Relaxed surfaces of HfIrSn (F-43m)

Miller indices refer to the conventional cell with roughly a = 6.3 Å. A slab's termination, or an adsorbate's site, needn't be the most stable one. Unless it was free, the lattice is the bulk crystal's, which may come from another functional.

A (111) slab (4 Hf, 4 Ir and 4 Sn atoms), relaxed in r2SCAN with the first 6 atoms held:
12
Lattice="4.4773 0 0 -2.2387 3.8775 0 0 0 27.795" pbc="T T F"
Sn 2.239 1.292 11.156
Ir 0 0 12.07
Hf 0 2.585 12.984
Sn 0 0 14.811
Ir 0 2.585 15.725
Hf 2.239 1.292 16.639
Sn 0 2.585 7.643
Ir 2.239 1.292 8.414
Hf 0 0 9.355
Sn 0 2.585 18.479
Ir 2.239 1.292 19.343
Hf 0 0 20.102

A (100) slab (10 Hf, 10 Ir and 10 Sn atoms), relaxed in r2SCAN:
30
Lattice="6.3319 0 0 0 6.3319 0 0 0 30.8297" pbc="T T F"
Ir 1.583 4.749 7.759
Sn 3.294 0.128 8.997
Sn 6.204 3.038 8.997
Hf 3.039 3.293 9.209
Hf 0.127 6.205 9.209
Ir 1.583 1.583 10.618
Ir 4.749 4.749 10.618
Hf 3.169 0.003 12.241
Hf 6.328 3.163 12.241
Sn 6.327 0.004 12.273
Sn 3.17 3.162 12.273
Ir 4.749 1.583 13.818
Ir 1.583 4.749 13.812
Hf 0.004 0 15.415
Sn 3.168 0 15.415
Hf 3.162 3.166 15.415
Sn 6.33 3.166 15.415
Ir 1.583 1.583 17.018
Ir 4.749 4.749 17.012
Sn 3.17 3.17 18.557
Hf 6.328 3.169 18.589
Hf 3.169 6.329 18.589
Sn 6.327 6.328 18.557
Ir 4.749 1.583 20.211
Ir 1.583 4.749 20.211
Hf 0.127 0.127 21.621
Hf 3.039 3.039 21.621
Sn 6.204 3.294 21.833
Sn 3.294 6.204 21.833
Ir 1.583 1.583 23.071

A (110) slab (7 Hf, 7 Ir and 7 Sn atoms), relaxed in r2SCAN:
21
Lattice="4.4773 0 0 0 6.3319 0 0 0 28.4319" pbc="T T F"
Sn 0 3.168 7.41
Ir 2.239 1.616 7.62
Hf 0 0.099 7.682
Hf 2.239 3.101 9.74
Ir 0 4.741 9.662
Sn 2.239 6.288 9.806
Ir 2.239 1.575 11.974
Sn 0 3.163 11.986
Hf 0 6.317 11.973
Sn 2.239 0.014 14.216
Hf 2.239 3.174 14.216
Ir 0 4.742 14.216
Sn 0 3.163 16.446
Ir 2.239 1.575 16.458
Hf 0 6.317 16.459
Sn 2.239 6.288 18.626
Hf 2.239 3.101 18.692
Ir 0 4.741 18.77
Hf 0 0.099 20.75
Ir 2.239 1.616 20.812
Sn 0 3.168 21.022

A (331) slab (10 Hf, 10 Ir and 10 Sn atoms), relaxed in r2SCAN with the first 12 atoms held:
30
Lattice="4.4773 0 0 2.2387 9.7581 0 0 0 28.8" pbc="T T F"
Sn 4.477 4.109 11.858
Ir 2.239 2.568 12.221
Hf 4.477 1.027 12.584
Sn 2.239 7.704 13.311
Ir 4.477 6.163 13.674
Hf 2.239 4.622 14.037
Sn 2.239 1.541 14.763
Ir 0 0 15.126
Hf 4.477 8.217 15.489
Sn 4.477 5.136 16.216
Ir 2.239 3.595 16.579
Hf 4.477 2.054 16.942
Sn 4.477 3.046 7.532
Ir 2.239 1.585 7.998
Hf 4.477 0.113 8.383
Sn 2.239 6.59 8.981
Ir 4.477 5.088 9.285
Hf 2.239 3.551 9.717
Sn 2.239 0.481 10.496
Ir 2.239 8.711 10.705
Hf 4.477 7.138 11.11
Sn 2.239 8.719 17.655
Ir 4.477 7.22 18.087
Hf 2.239 5.623 18.377
Sn 2.239 2.55 19.084
Ir 4.477 1.061 19.447
Hf 4.477 9.282 19.732
Sn 4.477 6.25 20.677
Ir 2.239 4.668 20.799
Hf 4.477 3.215 21.034
